Relaxed structures from a DFT study of C at the Σ7 (321)[-111] symmetric tilt grain boundary in fcc Ir

They can include metastable forms and reference structures, such as a clean host or a free molecule. Learned potentials proposed many of the starting structures, and made any amorphous part.

A bicrystal and its third vector (CIr144), relaxed in r2SCAN:
145
Lattice="8.8796 -4.1531 0.0013 2.2199 8.3061 0.0046 0.009 0.0116 25.317" pbc="T T T"
Ir 6.044 -2.511 0.531
Ir 3.826 1.636 0.53
Ir 1.607 5.79 0.535
Ir 3.997 -0.879 0.887
Ir 1.779 3.272 0.89
Ir 8.443 3.282 0.884
Ir 1.644 0.375 1.399
Ir 8.304 0.373 1.403
Ir 6.085 4.528 1.405
Ir 8.297 -2.228 1.96
Ir 6.075 1.924 1.96
Ir 3.858 6.077 1.961
Ir 6.111 -0.742 2.471
Ir 3.891 3.409 2.469
Ir 10.55 3.407 2.474
Ir 3.879 0.731 2.974
Ir 1.661 4.881 2.975
Ir 8.32 4.885 2.978
Ir 1.659 2.214 3.475
Ir 8.316 2.217 3.467
Ir 6.1 6.37 3.48
Ir 1.67 -0.445 3.989
Ir 8.33 -0.442 3.995
Ir 6.109 3.71 3.998
Ir 8.325 -3.115 4.504
Ir 6.104 1.038 4.502
Ir 3.884 5.19 4.509
Ir 6.112 -1.633 5.04
Ir 3.893 2.517 5.044
Ir 10.552 2.512 5.035
Ir 8.329 3.995 5.545
Ir 3.889 -0.157 5.552
Ir 1.672 3.99 5.552
Ir 1.662 1.329 6.033
Ir 8.317 1.33 6.033
Ir 6.097 5.483 6.043
Ir 8.338 -1.331 6.577
Ir 6.117 2.827 6.585
Ir 3.893 6.974 6.583
Ir 6.101 0.165 7.068
Ir 3.888 4.312 7.074
Ir 10.544 4.309 7.064
Ir 6.099 -2.514 7.566
Ir 3.883 1.637 7.576
Ir 1.655 5.799 7.564
Ir 3.883 -1.043 8.112
Ir 1.677 3.121 8.123
Ir 8.337 3.117 8.102
Ir 1.674 0.439 8.618
Ir 8.317 0.444 8.58
Ir 6.111 4.601 8.625
Ir 8.329 -2.231 9.107
Ir 6.115 1.942 9.149
Ir 3.889 6.086 9.152
Ir 6.09 -0.739 9.643
Ir 10.565 3.44 9.627
Ir 3.902 3.413 9.657
Ir 1.719 4.875 10.135
Ir 3.892 0.746 10.15
Ir 8.333 4.893 10.153
Ir 1.701 2.206 10.695
Ir 8.267 2.284 10.693
Ir 6.121 6.388 10.686
Ir 8.296 -0.522 11.146
Ir 1.717 -0.377 11.239
Ir 6.132 3.782 11.257
Ir 8.264 -3.207 11.698
Ir 6.003 0.896 11.746
C 9.405 1.029 11.75
Ir 3.846 5.065 11.739
Ir 6.145 -1.633 12.11
Ir 3.954 2.527 12.112
Ir 10.665 2.599 12.155
Ir 9.525 -1.619 13.231
Ir 7.27 2.524 13.233
Ir 5.075 6.69 13.218
Ir 2.699 0.909 13.578
Ir 7.121 5.047 13.574
Ir 9.427 0.973 13.732
Ir 5.043 -0.358 14.079
Ir 2.842 3.785 14.089
Ir 9.472 3.799 14.108
Ir 7.264 -1.894 14.631
Ir 5.036 2.246 14.64
Ir 2.827 6.404 14.651
Ir 0.572 0.769 15.166
Ir 7.236 0.761 15.175
Ir 5.017 4.921 15.17
Ir 2.806 -0.709 15.662
Ir 9.459 -0.73 15.689
Ir 7.24 3.445 15.672
Ir 5.024 -2.192 16.159
Ir 2.803 1.953 16.166
Ir 9.458 1.975 16.222
Ir 5.019 0.468 16.691
Ir 2.796 4.619 16.698
Ir 9.451 4.625 16.698
Ir 7.241 -1.017 17.203
Ir 5.016 3.139 17.201
Ir 2.802 7.294 17.202
Ir 7.229 1.664 17.748
Ir 5.01 5.815 17.741
Ir 0.57 1.652 17.752
Ir 2.795 0.183 18.243
Ir 9.455 0.185 18.257
Ir 7.232 4.339 18.252
Ir 5.026 -1.305 18.727
Ir 2.805 2.845 18.735
Ir 9.465 2.856 18.753
Ir 7.227 -2.801 19.278
Ir 5.008 1.351 19.274
Ir 2.79 5.504 19.282
Ir 0.58 -0.141 19.766
Ir 7.238 -0.137 19.765
Ir 5.018 4.017 19.764
Ir 9.462 -1.616 20.276
Ir 7.241 2.541 20.276
Ir 5.023 6.692 20.272
Ir 2.794 1.058 20.807
Ir 9.454 1.059 20.814
Ir 7.233 5.213 20.811
Ir 5.019 -0.421 21.313
Ir 2.799 3.731 21.32
Ir 9.459 3.735 21.325
Ir 7.228 -1.912 21.841
Ir 5.009 2.24 21.837
Ir 2.789 6.392 21.845
Ir 0.568 0.753 22.344
Ir 7.228 0.754 22.342
Ir 5.008 4.907 22.342
Ir 2.8 -0.719 22.84
Ir 9.461 -0.72 22.845
Ir 7.239 3.435 22.847
Ir 4.984 -2.204 23.351
Ir 2.766 1.949 23.353
Ir 9.425 1.949 23.359
Ir 4.995 0.399 23.907
Ir 2.774 4.55 23.914
Ir 9.434 4.553 23.917
Ir 7.35 -0.853 24.432
Ir 5.128 3.299 24.431
Ir 2.909 7.452 24.431
Ir 0.515 1.661 24.781
Ir 7.176 1.662 24.782
Ir 4.955 5.814 24.782

A bicrystal and its third vector (CIr48), relaxed in r2SCAN:
49
Lattice="4.4398 4.1531 0.0061 -2.2199 4.1531 0.0037 0.0092 0.0275 25.4786" pbc="T T T"
Ir 1.599 5.795 0.531
Ir 1.775 3.281 0.885
Ir -0.584 4.531 1.405
Ir -0.589 1.926 1.955
Ir 1.665 7.565 2.472
Ir 1.654 4.887 2.976
Ir 1.652 2.219 3.47
Ir -0.558 3.714 3.988
Ir 3.876 5.196 4.512
Ir 1.664 6.674 5.034
Ir 1.663 4 5.548
Ir -0.569 5.489 6.037
Ir -0.55 2.827 6.577
Ir 3.877 4.316 7.072
Ir 1.65 5.802 7.568
Ir 1.666 3.121 8.114
Ir -0.558 4.601 8.581
Ir -0.561 1.925 9.13
Ir 1.665 7.585 9.643
Ir 1.704 4.88 10.167
Ir 1.626 2.26 10.739
Ir -0.575 3.655 11.189
Ir 3.865 5.124 11.733
C 0.545 5.189 11.846
Ir 1.778 6.763 12.243
Ir 0.607 2.546 13.35
Ir 0.553 5.154 13.845
Ir 2.825 3.786 14.261
Ir 2.819 6.435 14.776
Ir 0.58 0.792 15.317
Ir 0.578 3.451 15.819
Ir 0.575 6.151 16.363
Ir 2.8 4.655 16.853
Ir -1.637 3.167 17.352
Ir 0.571 1.689 17.906
Ir 0.575 4.371 18.406
Ir 2.806 2.885 18.905
Ir 2.79 5.535 19.438
Ir -1.638 4.044 19.924
Ir 0.581 2.569 20.433
Ir 0.575 5.243 20.967
Ir 2.8 3.763 21.48
Ir 2.792 6.424 22.003
Ir 0.569 0.787 22.503
Ir 0.582 3.466 23.003
Ir 0.547 6.134 23.512
Ir 2.774 4.585 24.073
Ir -1.53 3.333 24.593
Ir 0.517 1.694 24.939
